Relaxed structures from a DFT study of Al in place of Hf at the 180° domain wall on (010) in polar orthorhombic (Pca21) HfO2

They can include metastable forms and reference structures, such as a clean host or a free molecule. Learned potentials proposed many of the starting structures, and made any amorphous part.

The defect with the wall at one place (AlHf55O112, charge -1), relaxed in r2SCAN+rVV10:
168
Lattice="5.0433 5.2312 0 -5.0433 5.2312 0 -0.0003 0.0004 35.0607" pbc="T T T"
O 1.175 1.247 0.224
O 1.175 6.478 0.224
O -1.347 6.6 0.224
O 3.697 6.6 0.224
Hf -0.042 2.795 1.149
Hf -2.564 5.051 1.149
Hf 2.479 5.051 1.149
Hf -0.042 8.026 1.149
O 1.833 3.283 2.116
O -0.689 4.563 2.116
O 4.354 4.563 2.116
O 1.833 8.514 2.116
O -0.671 1.942 2.88
O -3.193 5.903 2.88
O 1.85 5.903 2.88
O -0.671 7.173 2.88
Hf -0.002 0.171 3.844
Hf -0.002 5.402 3.845
Hf -2.523 7.674 3.844
Hf 2.52 7.673 3.844
O -1.257 3.842 4.802
O -3.778 4.002 4.802
O 1.265 4.002 4.802
O -1.256 9.073 4.802
O 1.26 1.386 5.213
O -1.262 6.457 5.213
O 3.781 6.457 5.213
O 1.26 6.617 5.213
Hf 0.005 2.785 6.184
Hf -2.517 5.057 6.183
Hf 2.527 5.057 6.184
Hf 0.005 8.017 6.184
O 1.845 3.298 7.156
O -0.677 4.545 7.156
O 4.366 4.544 7.157
O 1.845 8.529 7.156
O -0.676 1.922 7.879
O -3.197 5.92 7.878
O 1.845 5.92 7.879
O -0.676 7.153 7.879
Hf 0.02 0.165 8.878
Hf 0.018 5.396 8.876
Hf -2.503 7.676 8.877
Hf 2.54 7.677 8.877
O -1.228 3.832 9.827
O -3.75 4.009 9.829
O 1.293 4.008 9.827
O -1.228 9.063 9.83
O 1.279 1.39 10.229
O 3.801 6.45 10.229
O -1.242 6.452 10.229
O 1.279 6.619 10.229
Hf 0.028 2.785 11.223
Hf -2.49 5.058 11.224
Hf 2.549 5.054 11.217
Hf 0.029 8.011 11.222
O -3.175 3.295 12.176
O 1.864 3.296 12.184
O -0.651 4.548 12.178
O -0.664 9.769 12.187
O -0.672 1.912 12.895
O -3.187 5.928 12.899
O 1.858 5.92 12.898
O -0.66 7.154 12.905
Hf 0.03 0.169 13.905
Hf 0.045 5.389 13.921
Hf -2.483 7.685 13.92
Hf 2.544 7.667 13.91
O -1.206 3.816 14.831
O -3.737 4.004 14.823
O 1.32 4.01 14.86
O -1.203 9.065 14.893
O 1.284 1.387 15.242
O -1.231 6.447 15.248
O 3.811 6.449 15.258
O 1.288 6.615 15.259
Hf -2.477 5.038 16.197
Hf 0.024 2.757 16.272
Hf 2.591 5.058 16.289
Hf 0.048 8.032 16.288
O -3.116 3.255 17.145
O 1.87 3.287 17.175
O -0.654 4.518 17.172
O -0.581 9.795 17.283
O -3.16 5.891 17.876
O 1.786 5.902 17.921
O -0.718 7.161 17.926
O -0.617 1.834 17.98
Al -4.766 5.471 18.663
Hf -0.095 5.413 18.909
Hf 2.492 7.619 18.922
Hf -2.595 7.688 18.924
O 1.094 9.274 19.725
O -1.377 3.888 19.804
O 1.14 3.988 19.823
O 3.618 3.793 19.92
O 1.106 1.332 20.152
O 1.138 6.609 20.237
O -1.377 6.459 20.269
O 3.624 6.575 20.389
Hf -2.676 5.056 21.138
Hf -0.111 2.781 21.173
Hf 2.47 5.062 21.156
Hf -0.104 8.056 21.154
O -0.779 4.556 22.149
O 1.77 8.525 22.119
O 1.757 3.275 22.157
O 4.304 4.573 22.184
O -3.275 5.904 22.91
O 1.789 5.896 22.929
O -0.739 7.192 22.923
O -0.72 1.979 22.976
Hf -0.089 5.412 23.832
Hf -2.609 7.673 23.848
Hf 2.435 7.671 23.843
Hf -0.087 0.194 23.876
O 1.144 3.875 24.817
O -1.378 3.984 24.82
O 3.665 3.983 24.824
O 1.148 9.105 24.808
O 1.181 1.375 25.271
O -1.343 6.477 25.262
O 3.69 6.484 25.282
O 1.176 6.609 25.264
Hf -0.125 2.8 26.168
Hf -2.64 5.057 26.171
Hf 2.391 5.058 26.172
Hf -0.124 8.025 26.166
O -1.989 3.292 27.162
O 3.052 3.289 27.16
O 0.529 4.563 27.16
O 0.532 9.794 27.154
O 0.514 1.954 27.927
O -2.004 5.899 27.928
O 3.034 5.896 27.932
O 0.516 7.186 27.927
Hf -0.14 0.179 28.862
Hf -0.139 5.412 28.867
Hf -2.662 7.674 28.865
Hf 2.382 7.673 28.866
O 1.134 3.854 29.841
O -1.387 3.998 29.842
O 3.656 3.998 29.841
O 1.134 9.086 29.84
O 1.122 1.234 30.262
O 1.122 6.467 30.264
O -1.4 6.617 30.264
O 3.644 6.617 30.264
Hf -0.129 2.79 31.2
Hf -2.651 5.061 31.2
Hf 2.393 5.061 31.2
Hf -0.129 8.022 31.2
O -1.985 3.291 32.176
O 3.059 3.291 32.176
O 0.538 4.559 32.176
O 0.537 9.791 32.176
O 0.547 1.952 32.944
O -1.975 5.897 32.944
O 3.069 5.897 32.944
O 0.546 7.184 32.945
Hf -0.098 0.182 33.896
Hf -0.098 5.413 33.896
Hf -2.619 7.667 33.896
Hf 2.424 7.668 33.895
O -1.317 3.864 34.834
O -3.839 3.984 34.834
O 1.205 3.984 34.834
O -1.317 9.096 34.834
